Relaxed structures from a DFT study of the Σ3 (441)/(225)[1-10] asymmetric tilt grain boundary in bcc Ta

They can include metastable forms and reference structures, such as a clean host or a free molecule. Learned potentials proposed many of the starting structures, and made any amorphous part.

One form of the boundary (Ta178), relaxed in r2SCAN:
178
Lattice="9.3474 0 0 2.3369 13.4242 -0.0027 2.391 4.0632 26.0383" pbc="T T T"
Ta 8.183 12.627 0.145
Ta 3.492 12.602 0.151
Ta 5.819 10.972 0.462
Ta 10.52 10.975 0.469
Ta 8.183 9.357 0.719
Ta 3.485 9.335 0.835
Ta 5.842 7.741 0.989
Ta 10.51 7.729 1.004
Ta 8.185 6.1 1.244
Ta 3.506 6.126 1.32
Ta 1.193 4.437 1.577
Ta 5.85 4.455 1.564
Ta 3.532 2.842 1.782
Ta 8.177 2.857 1.817
Ta 1.157 1.28 2.145
Ta 5.883 1.257 2.155
Ta 5.809 12.99 2.447
Ta 10.542 13.005 2.458
Ta 3.488 11.385 2.749
Ta 8.176 11.447 2.679
Ta 5.792 9.785 3.044
Ta 10.519 9.791 3.063
Ta 8.167 8.144 3.273
Ta 5.923 6.501 3.443
Ta 10.426 6.512 3.49
Ta 3.446 4.804 3.752
Ta 8.261 4.886 3.794
Ta 3.455 7.898 3.814
Ta 3.612 1.625 4.245
Ta 8.076 1.642 4.322
Ta 5.94 3.472 4.477
Ta 3.49 13.4 4.628
Ta 8.162 13.488 4.716
Ta 1.195 3.031 4.753
Ta 8.162 10.221 5.046
Ta 5.868 11.867 5.328
Ta 3.444 10.285 5.356
Ta 10.431 11.935 5.383
Ta 5.846 8.614 5.555
Ta 10.358 8.552 5.598
Ta 4.918 5.917 5.894
Ta 1.805 5.706 5.994
Ta 8.024 6.7 6.045
Ta 3.709 3.526 6.379
Ta 8.251 3.802 6.396
Ta 9.113 1.165 6.806
Ta 5.028 14.465 6.786
Ta 3.403 7.967 6.935
Ta 5.968 1.563 7.185
Ta 8.162 12.154 7.228
Ta 3.488 12.193 7.324
Ta 8.111 9.237 7.429
Ta 1.271 3.488 7.856
Ta 5.995 4.339 7.897
Ta 5.245 10.066 8.069
Ta 11.021 10.051 8.096
Ta 10.38 7.182 8.223
Ta 5.901 7.273 8.204
Ta 10.388 12.863 8.73
Ta 3.474 5.436 8.76
Ta 5.98 12.823 8.778
Ta 3.667 2.422 9.07
Ta 8.148 2.435 9.074
Ta 8.32 5.269 9.214
Ta 3.528 14.121 9.55
Ta 8.186 8.013 9.722
Ta 3.513 8.193 9.682
Ta 8.212 10.973 9.838
Ta 3.5 11.114 10.008
Ta 8.211 13.856 10.124
Ta 5.903 3.247 10.45
Ta 10.547 3.283 10.592
Ta 5.833 6.071 10.712
Ta 10.607 6.07 10.784
Ta 5.872 8.972 10.973
Ta 10.52 8.96 10.961
Ta 5.883 11.802 11.323
Ta 10.498 11.79 11.321
Ta 5.851 14.634 11.575
Ta 10.576 14.593 11.592
Ta 3.596 4.089 11.797
Ta 8.172 4.038 11.87
Ta 3.543 6.913 12.181
Ta 8.206 6.87 12.2
Ta 3.525 9.731 12.458
Ta 8.198 9.737 12.471
Ta 3.509 12.649 12.689
Ta 8.209 12.606 12.71
Ta 3.532 15.453 13.017
Ta 8.206 15.453 13.017
Ta 5.866 4.876 13.33
Ta 10.566 4.833 13.35
Ta 5.878 7.746 13.568
Ta 10.551 7.751 13.582
Ta 5.87 10.612 13.84
Ta 10.532 10.569 13.858
Ta 5.903 13.444 14.169
Ta 10.479 13.393 14.242
Ta 3.5 2.889 14.447
Ta 8.225 2.848 14.464
Ta 3.578 5.692 14.718
Ta 8.193 5.68 14.716
Ta 3.556 8.523 15.078
Ta 8.204 8.511 15.067
Ta 3.468 11.412 15.255
Ta 8.242 11.411 15.327
Ta 3.529 14.199 15.447
Ta 8.173 14.235 15.589
Ta 5.864 3.626 15.915
Ta 10.576 6.368 16.031
Ta 5.863 6.509 16.201
Ta 5.89 9.469 16.317
Ta 10.562 9.289 16.357
Ta 10.547 3.361 16.489
Ta 5.755 12.213 16.825
Ta 5.927 15.047 16.965
Ta 10.408 15.06 16.969
Ta 3.687 4.619 17.309
Ta 8.095 4.659 17.261
Ta 10.601 12.047 17.279
Ta 8.175 10.209 17.835
Ta 3.696 10.3 17.816
Ta 3.054 7.431 17.943
Ta 8.83 7.416 17.97
Ta 8.08 13.144 18.142
Ta 12.805 13.994 18.184
Ta 5.965 8.245 18.61
Ta 10.587 5.289 18.715
Ta 5.913 5.328 18.811
Ta 8.107 15.919 18.854
Ta 10.673 9.515 19.104
Ta 4.963 16.317 19.233
Ta 9.047 3.017 19.253
Ta 5.825 13.68 19.643
Ta 10.367 13.956 19.66
Ta 6.052 10.782 19.994
Ta 12.271 11.776 20.045
Ta 9.158 11.565 20.145
Ta 3.718 8.93 20.441
Ta 8.23 8.868 20.484
Ta 3.644 5.547 20.656
Ta 8.207 5.615 20.711
Ta 10.631 7.197 20.683
Ta 5.914 7.261 20.993
Ta 5.913 3.995 21.323
Ta 12.881 14.451 21.286
Ta 10.585 4.083 21.411
Ta 8.135 14.01 21.562
Ta 5.999 15.84 21.717
Ta 10.464 15.858 21.794
Ta 10.621 9.584 22.225
Ta 5.815 12.596 22.245
Ta 10.629 12.678 22.287
Ta 3.649 10.97 22.549
Ta 8.152 10.981 22.596
Ta 5.909 9.338 22.766
Ta 3.556 7.691 22.976
Ta 8.284 7.697 22.996
Ta 10.588 6.097 23.29
Ta 5.899 6.035 23.36
Ta 3.534 4.477 23.581
Ta 8.267 4.492 23.592
Ta 8.193 16.225 23.884
Ta 12.919 16.202 23.894
Ta 5.898 14.626 24.222
Ta 10.543 14.641 24.257
Ta 8.226 13.028 24.475
Ta 12.882 13.045 24.462
Ta 10.57 11.356 24.719
Ta 5.89 11.382 24.795
Ta 3.566 9.753 25.035
Ta 8.234 9.741 25.05
Ta 10.59 8.148 25.204
Ta 5.893 8.125 25.32
Ta 3.555 6.507 25.571
Ta 8.256 6.511 25.577
Ta 5.893 4.855 25.894
Ta 10.584 4.88 25.888

One form of the boundary (Ta180), relaxed in r2SCAN:
180
Lattice="9.3474 0 0.002 2.3369 13.4242 -0.0001 2.3241 4.3198 26.2438" pbc="T T T"
Ta 8.148 6.717 0.007
Ta 1.166 5.086 0.309
Ta 5.843 5.065 0.401
Ta 3.507 3.484 0.619
Ta 8.178 3.485 0.617
Ta 1.167 1.843 0.913
Ta 5.845 1.87 0.935
Ta 8.187 12.026 1.241
Ta 5.864 13.561 1.242
Ta 10.498 13.593 1.215
Ta 3.498 12.061 1.281
Ta 5.834 10.393 1.678
Ta 10.525 10.38 1.739
Ta 3.534 8.703 1.959
Ta 8.153 8.725 1.969
Ta 10.516 7.186 2.24
Ta 5.843 7.175 2.334
Ta 3.554 5.521 2.612
Ta 8.133 5.524 2.61
Ta 1.167 3.909 2.903
Ta 8.274 2.243 3.071
Ta 3.405 2.25 3.088
Ta 5.842 3.659 3.43
Ta 8.174 13.971 3.363
Ta 1.171 0.635 3.467
Ta 3.519 10.921 3.61
Ta 8.169 10.97 3.632
Ta 5.833 9.24 4.313
Ta 10.525 9.274 4.329
Ta 5.791 12.41 4.435
Ta 10.57 12.432 4.36
Ta 10.524 6.029 4.655
Ta 8.181 7.548 4.754
Ta 3.508 7.569 4.753
Ta 5.839 6.065 4.964
Ta 3.421 4.381 5.179
Ta 8.262 4.383 5.177
Ta 4.344 1.678 5.538
Ta 7.348 1.679 5.532
Ta 1.169 2.421 5.822
Ta 8.16 10.02 6.03
Ta 3.516 10.095 6.029
Ta 8.187 12.791 6.104
Ta 3.507 12.96 6.08
Ta 5.842 3.844 6.572
Ta 10.525 8.03 6.836
Ta 5.831 8.093 6.906
Ta 10.508 5.056 7.041
Ta 10.495 10.873 7.235
Ta 5.859 10.917 7.259
Ta 5.739 13.632 7.593
Ta 10.621 13.619 7.585
Ta 3.993 5.974 7.658
Ta 7.67 5.965 7.655
Ta 3.404 3.141 7.86
Ta 8.278 3.137 7.859
Ta 3.478 8.794 8.406
Ta 8.206 8.782 8.419
Ta 8.182 14.775 8.411
Ta 3.5 11.696 8.713
Ta 8.18 11.699 8.716
Ta 3.498 14.583 8.992
Ta 5.841 4.05 9.331
Ta 10.514 3.903 9.377
Ta 10.514 6.837 9.411
Ta 5.84 6.878 9.608
Ta 5.835 9.693 9.822
Ta 10.518 9.653 9.808
Ta 5.822 12.507 10.14
Ta 10.528 12.502 10.127
Ta 3.543 1.941 10.407
Ta 8.133 1.937 10.406
Ta 3.496 4.829 10.63
Ta 8.183 4.829 10.631
Ta 3.498 7.636 10.959
Ta 8.18 7.648 10.969
Ta 3.499 10.457 11.316
Ta 8.178 10.491 11.279
Ta 8.18 13.38 11.45
Ta 3.497 13.322 11.575
Ta 10.511 2.749 11.865
Ta 5.84 2.779 11.851
Ta 5.837 5.575 12.126
Ta 10.515 5.636 12.088
Ta 5.833 8.458 12.39
Ta 10.517 8.468 12.359
Ta 5.84 11.314 12.724
Ta 10.509 11.308 12.708
Ta 5.852 14.148 12.982
Ta 10.499 14.152 12.984
Ta 3.515 3.591 13.26
Ta 8.162 3.595 13.262
Ta 3.505 6.435 13.535
Ta 8.174 6.429 13.519
Ta 3.497 9.274 13.885
Ta 8.18 9.285 13.853
Ta 8.177 12.167 14.118
Ta 3.499 12.106 14.155
Ta 3.503 14.994 14.379
Ta 8.174 14.964 14.393
Ta 10.517 4.421 14.668
Ta 5.834 4.363 14.794
Ta 10.515 7.286 14.928
Ta 5.836 7.252 14.964
Ta 5.834 10.095 15.274
Ta 10.516 10.107 15.285
Ta 5.831 12.914 15.613
Ta 10.518 12.914 15.614
Ta 5.881 15.806 15.838
Ta 10.471 15.802 15.837
Ta 3.485 5.24 16.116
Ta 8.192 5.236 16.103
Ta 8.179 8.05 16.422
Ta 3.496 8.089 16.436
Ta 8.174 10.864 16.636
Ta 3.5 10.906 16.832
Ta 8.173 13.693 16.912
Ta 3.5 13.84 16.867
Ta 10.516 3.16 17.252
Ta 5.834 6.044 17.527
Ta 10.514 6.047 17.531
Ta 5.832 2.967 17.833
Ta 10.536 8.948 17.838
Ta 5.808 8.96 17.824
Ta 5.736 14.605 18.385
Ta 10.61 14.602 18.383
Ta 6.344 11.778 18.589
Ta 10.021 11.769 18.585
Ta 3.393 4.124 18.659
Ta 8.275 4.111 18.65
Ta 8.155 6.826 18.985
Ta 3.519 6.87 19.008
Ta 3.506 12.687 19.202
Ta 8.183 9.65 19.337
Ta 3.489 9.712 19.408
Ta 8.172 13.899 19.671
Ta 5.827 4.952 20.139
Ta 10.507 4.783 20.163
Ta 10.498 7.648 20.215
Ta 5.854 7.723 20.213
Ta 12.845 15.322 20.422
Ta 6.666 16.064 20.711
Ta 9.67 16.065 20.706
Ta 5.752 13.36 21.066
Ta 10.593 13.362 21.064
Ta 8.175 11.678 21.279
Ta 5.833 10.195 21.49
Ta 10.506 10.174 21.49
Ta 3.49 11.714 21.589
Ta 8.223 5.333 21.809
Ta 3.444 5.31 21.883
Ta 3.489 8.468 21.914
Ta 8.181 8.503 21.931
Ta 5.845 6.773 22.612
Ta 10.495 6.822 22.633
Ta 8.172 14.084 22.813
Ta 12.843 17.108 22.777
Ta 5.84 3.772 22.881
Ta 5.74 15.5 23.172
Ta 10.609 15.492 23.156
Ta 12.847 13.834 23.34
Ta 5.881 12.219 23.634
Ta 10.46 12.222 23.632
Ta 8.17 10.568 23.91
Ta 3.498 10.557 24.004
Ta 5.861 9.018 24.274
Ta 10.48 9.04 24.285
Ta 3.489 7.363 24.505
Ta 8.18 7.35 24.565
Ta 3.516 4.15 25.028
Ta 8.15 4.181 25.001
Ta 5.827 5.717 25.002
Ta 10.516 5.682 24.963
Ta 8.169 15.873 25.308
Ta 12.847 15.9 25.33
Ta 5.836 14.258 25.626
Ta 10.507 14.259 25.624
Ta 8.171 12.677 25.843
Ta 12.848 12.657 25.934
Ta 5.866 11.026 26.237

One form of the boundary (Ta91), relaxed in r2SCAN:
91
Lattice="4.6737 0 0 2.3369 13.4242 0.0086 0 0.1436 26.452" pbc="T T T"
Ta 3.505 12.609 0.151
Ta 5.842 10.98 0.431
Ta 3.505 9.354 0.701
Ta 5.842 7.735 1.016
Ta 3.505 6.111 1.309
Ta 1.168 4.481 1.578
Ta 3.505 2.856 1.891
Ta 1.168 1.213 2.173
Ta 5.842 13.027 2.424
Ta 3.505 11.384 2.729
Ta 5.842 9.753 3.019
Ta 3.505 8.16 3.305
Ta 1.168 6.511 3.6
Ta 3.505 4.88 3.911
Ta 1.168 3.294 4.128
Ta 3.505 1.602 4.484
Ta 3.505 13.376 4.773
Ta 5.842 11.846 4.916
Ta 3.505 10.165 5.36
Ta 5.842 8.491 5.623
Ta 3.505 6.975 5.824
Ta 1.168 5.299 6.24
Ta 1.168 2.121 6.508
Ta 3.505 3.629 6.545
Ta 3.505 0.453 7.096
Ta 5.842 10.739 7.252
Ta 3.505 9.063 7.997
Ta 3.505 12.052 8.092
Ta 3.505 5.912 8.182
Ta 5.842 7.308 8.794
Ta 1.168 1.316 8.863
Ta 1.168 4.243 8.86
Ta 5.842 9.985 9.684
Ta 5.842 12.858 9.715
Ta 3.505 2.345 9.957
Ta 3.505 5.105 10.569
Ta 3.505 7.99 10.596
Ta 3.505 10.856 10.899
Ta 1.168 0.247 11.264
Ta 1.168 3.113 11.464
Ta 1.168 6.004 11.768
Ta 5.842 8.794 12.103
Ta 5.842 11.658 12.364
Ta 3.505 1.11 12.613
Ta 3.505 3.909 12.984
Ta 3.505 6.792 13.226
Ta 3.505 9.676 13.468
Ta 3.505 12.474 13.839
Ta 1.168 1.926 14.088
Ta 1.168 4.791 14.348
Ta 5.842 7.58 14.684
Ta 5.842 10.472 14.988
Ta 5.842 13.338 15.188
Ta 3.505 2.729 15.553
Ta 3.505 5.595 15.856
Ta 3.505 8.48 15.883
Ta 3.505 11.239 16.495
Ta 1.168 0.727 16.736
Ta 1.168 3.6 16.768
Ta 5.842 9.342 17.592
Ta 5.842 12.269 17.589
Ta 1.168 6.276 17.658
Ta 3.505 7.673 18.27
Ta 3.505 1.532 18.36
Ta 3.505 4.522 18.455
Ta 1.168 2.845 19.2
Ta 3.505 13.132 19.356
Ta 3.505 9.955 19.907
Ta 5.842 11.464 19.944
Ta 5.842 8.286 20.211
Ta 3.505 6.61 20.628
Ta 1.168 5.094 20.829
Ta 3.505 3.42 21.092
Ta 1.168 1.739 21.536
Ta 3.505 0.209 21.679
Ta 3.505 11.983 21.968
Ta 5.842 10.29 22.324
Ta 3.505 8.705 22.541
Ta 5.842 7.074 22.851
Ta 3.505 5.425 23.147
Ta 1.168 3.832 23.433
Ta 3.505 2.2 23.723
Ta 1.168 0.558 24.028
Ta 5.842 12.371 24.279
Ta 3.505 10.728 24.561
Ta 5.842 9.104 24.874
Ta 3.505 7.474 25.143
Ta 1.168 5.85 25.436
Ta 3.505 4.231 25.751
Ta 1.168 2.605 26.021
Ta 3.505 0.976 26.301

One form of the boundary (Ta91), relaxed in r2SCAN:
91
Lattice="4.6737 0 0 2.3369 13.4242 0.0015 -2.3369 -4.5113 26.4475" pbc="T T T"
Ta 0 0 0
Ta 4.674 11.801 0.307
Ta 2.337 10.153 0.619
Ta 4.674 8.547 0.874
Ta 2.337 6.913 1.134
Ta 4.674 5.274 1.426
Ta 2.337 3.676 1.699
Ta 4.674 2.028 1.969
Ta 2.337 0.397 2.31
Ta 2.337 12.21 2.596
Ta 4.674 10.546 2.913
Ta 2.337 8.918 3.252
Ta 4.674 7.365 3.352
Ta 2.337 5.671 3.762
Ta 4.674 3.982 3.998
Ta 2.337 2.479 4.231
Ta 0 0.836 4.61
Ta 4.674 12.58 4.887
Ta 2.337 11.059 5.131
Ta 4.674 9.376 5.524
Ta 4.674 6.197 5.649
Ta 2.337 4.524 6.393
Ta 2.337 7.486 6.467
Ta 2.337 1.345 6.579
Ta 0 -0.301 7.258
Ta 4.674 2.74 7.256
Ta 2.337 10.056 7.497
Ta 4.674 11.458 7.776
Ta 4.674 5.421 8.077
Ta 4.674 8.269 8.13
Ta 2.337 0.554 8.997
Ta 2.337 3.431 8.995
Ta 2.337 6.257 9.329
Ta 2.337 9.009 9.792
Ta 0 -1.457 9.878
Ta 0 1.429 10.185
Ta 4.674 4.228 10.512
Ta 4.674 7.078 10.773
Ta 4.674 9.977 11.03
Ta 2.337 -0.653 11.403
Ta 2.337 2.213 11.615
Ta 2.337 5.066 11.934
Ta 2.337 7.898 12.245
Ta 2.337 10.775 12.473
Ta 0 0.178 12.805
Ta 0 3.027 13.073
Ta 4.674 5.889 13.375
Ta 4.674 8.738 13.643
Ta 2.337 -1.859 13.975
Ta 2.337 1.017 14.203
Ta 2.337 3.85 14.514
Ta 2.337 6.703 14.833
Ta 2.337 9.569 15.045
Ta 0 -1.061 15.418
Ta 0 1.838 15.675
Ta 0 4.688 15.936
Ta 4.674 7.487 16.263
Ta 4.674 10.373 16.57
Ta 2.337 -0.094 16.656
Ta 2.337 2.658 17.119
Ta 2.337 5.485 17.453
Ta 2.337 8.362 17.451
Ta 0 0.647 18.318
Ta 0 3.495 18.371
Ta 0 -2.542 18.672
Ta 2.337 -1.14 18.951
Ta 0 6.176 19.192
Ta 4.674 9.217 19.19
Ta 2.337 7.571 19.869
Ta 2.337 1.43 19.981
Ta 2.337 4.392 20.055
Ta 0 2.719 20.799
Ta 0 -0.46 20.924
Ta 2.337 -2.143 21.317
Ta 0 -3.665 21.561
Ta 4.674 8.08 21.838
Ta 2.337 6.436 22.217
Ta 0 4.934 22.45
Ta 2.337 3.245 22.686
Ta 0 1.551 23.096
Ta 2.337 -0.002 23.196
Ta 0 -1.63 23.535
Ta 2.337 -3.295 23.852
Ta 2.337 8.519 24.138
Ta 0 6.888 24.478
Ta 2.337 5.24 24.749
Ta 0 3.641 25.022
Ta 2.337 2.003 25.314
Ta 0 0.368 25.574
Ta 2.337 -1.237 25.829
Ta 0 -2.886 26.141

One form of the boundary (Ta180), relaxed in r2SCAN:
180
Lattice="9.3474 0 0.0021 -2.3369 13.4242 -0.0023 2.3445 -4.7016 26.2539" pbc="T T T"
Ta 1.167 6.727 -0.003
Ta 5.85 6.694 0.002
Ta 3.504 5.078 0.231
Ta 8.18 5.073 0.243
Ta 5.835 3.428 0.523
Ta 1.176 3.436 0.586
Ta 8.168 1.833 0.841
Ta 3.517 1.834 0.857
Ta 1.183 0.204 1.146
Ta 5.828 0.191 1.123
Ta 5.84 11.994 1.432
Ta 1.174 11.98 1.555
Ta -1.176 10.376 1.74
Ta 3.514 10.371 1.747
Ta 5.842 8.748 2.019
Ta 1.168 8.764 2.025
Ta 3.485 7.072 2.338
Ta 8.197 7.073 2.333
Ta 1.167 5.502 2.458
Ta 5.84 5.54 2.485
Ta 3.519 3.88 2.867
Ta 8.166 3.859 2.878
Ta 5.828 2.161 3.12
Ta 1.183 2.179 3.162
Ta 8.174 0.641 3.396
Ta 3.512 0.636 3.5
Ta -1.124 12.418 3.747
Ta 3.463 12.411 3.753
Ta 5.845 10.794 4.032
Ta -1.265 9.131 4.217
Ta 3.606 9.135 4.226
Ta 1.17 7.436 4.496
Ta 5.838 7.533 4.615
Ta 1.17 10.528 4.584
Ta 1.164 4.413 4.834
Ta 5.846 4.361 4.786
Ta 3.519 2.685 5.469
Ta 8.169 2.716 5.472
Ta 3.562 5.887 5.519
Ta 8.117 5.917 5.512
Ta 8.175 -0.533 5.81
Ta 1.164 0.986 5.893
Ta 5.85 1.009 5.903
Ta 3.512 -0.49 6.117
Ta -1.25 11.255 6.317
Ta 3.594 11.251 6.323
Ta 2.676 8.549 6.673
Ta -0.335 8.555 6.67
Ta 5.85 9.289 6.981
Ta 1.183 3.432 7.211
Ta 5.838 3.517 7.195
Ta 1.163 6.238 7.242
Ta 5.841 6.399 7.227
Ta 1.174 10.708 7.718
Ta 8.176 1.464 7.99
Ta 3.522 1.539 8.06
Ta 5.853 11.938 8.197
Ta 8.2 4.315 8.395
Ta 3.494 4.36 8.413
Ta 3.614 7.084 8.728
Ta 8.077 7.069 8.72
Ta 1.693 -0.59 8.8
Ta 5.34 -0.588 8.802
Ta 3.613 10.013 9.004
Ta 8.083 10.012 9.009
Ta 1.143 2.215 9.597
Ta 5.876 2.23 9.578
Ta 1.168 8.223 9.568
Ta 1.163 5.142 9.846
Ta 5.858 5.136 9.854
Ta 5.854 8.035 10.135
Ta 5.849 10.781 10.519
Ta 1.174 10.922 10.487
Ta 8.182 0.291 10.572
Ta 3.512 0.332 10.765
Ta 3.515 3.142 10.985
Ta 8.179 3.094 10.986
Ta 8.178 5.948 11.262
Ta 3.516 5.97 11.255
Ta 3.469 8.826 11.547
Ta 8.229 8.817 11.553
Ta 1.165 -1.721 11.798
Ta 5.857 -1.721 11.8
Ta 1.158 1.106 12.152
Ta 5.865 1.103 12.153
Ta 1.161 3.948 12.417
Ta 5.861 3.906 12.439
Ta 1.171 6.821 12.625
Ta 5.852 6.78 12.705
Ta 1.174 9.645 13.022
Ta 5.851 9.649 13.01
Ta 3.51 -0.93 13.242
Ta 8.187 -0.926 13.23
Ta 3.509 1.939 13.547
Ta 8.19 1.898 13.628
Ta 3.5 4.813 13.814
Ta 8.2 4.771 13.836
Ta 3.496 7.616 14.1
Ta 8.203 7.613 14.101
Ta 3.504 10.44 14.453
Ta 8.196 10.44 14.455
Ta 1.132 -0.098 14.699
Ta 5.892 -0.107 14.706
Ta 5.845 2.749 14.998
Ta 1.182 2.771 14.99
Ta 1.182 5.625 15.267
Ta 5.846 5.577 15.268
Ta 5.849 8.387 15.488
Ta 3.512 -2.062 15.734
Ta 1.179 8.428 15.681
Ta 8.187 -2.203 15.766
Ta 3.507 0.684 16.118
Ta 3.503 3.583 16.399
Ta 8.198 3.577 16.407
Ta 8.193 0.496 16.684
Ta 3.485 6.489 16.675
Ta 8.218 6.505 16.655
Ta 1.278 -1.293 17.244
Ta 5.748 -1.294 17.249
Ta 1.284 1.65 17.533
Ta 5.747 1.636 17.525
Ta 4.02 9.307 17.45
Ta 7.668 9.31 17.453
Ta 5.867 4.359 17.839
Ta 1.161 4.404 17.858
Ta 3.508 -3.218 18.056
Ta 5.839 7.18 18.192
Ta 1.185 7.255 18.262
Ta 8.187 -1.989 18.535
Ta 3.52 2.321 19.026
Ta 8.198 2.481 19.011
Ta 8.178 5.287 19.042
Ta 3.523 5.202 19.058
Ta 3.511 -0.57 19.272
Ta 6.685 0.17 19.58
Ta 9.696 0.164 19.582
Ta 5.767 -2.532 19.929
Ta 10.611 -2.535 19.936
Ta 5.849 9.209 20.136
Ta 3.511 7.71 20.349
Ta 8.197 7.733 20.36
Ta 1.186 9.252 20.443
Ta 1.244 2.802 20.741
Ta 5.799 2.832 20.734
Ta 1.192 6.003 20.78
Ta 5.842 6.034 20.784
Ta 8.197 4.306 21.419
Ta 3.515 4.358 21.467
Ta 3.523 1.186 21.638
Ta 8.191 -1.809 21.669
Ta 8.191 1.283 21.757
Ta 5.755 -0.416 22.027
Ta 10.626 -0.412 22.036
Ta 3.516 -2.075 22.221
Ta 5.898 -3.692 22.5
Ta 10.485 -3.699 22.506
Ta 5.849 8.084 22.753
Ta 1.187 8.078 22.857
Ta 8.178 6.54 23.091
Ta 3.533 6.559 23.133
Ta 5.842 4.839 23.386
Ta 1.195 4.86 23.374
Ta 3.521 3.179 23.767
Ta 8.194 3.217 23.795
Ta 1.164 1.646 23.92
Ta 5.876 1.647 23.914
Ta 3.519 -0.029 24.234
Ta 8.193 -0.045 24.227
Ta 5.847 -1.652 24.506
Ta 10.537 -1.657 24.513
Ta 8.187 -3.261 24.698
Ta 3.521 -3.275 24.821
Ta 3.533 8.529 25.13
Ta 8.178 8.515 25.106
Ta 1.193 6.886 25.412
Ta 5.844 6.885 25.396
Ta 3.526 5.291 25.73
Ta 8.185 5.284 25.667
Ta 1.181 3.646 26.009
Ta 5.857 3.641 26.022
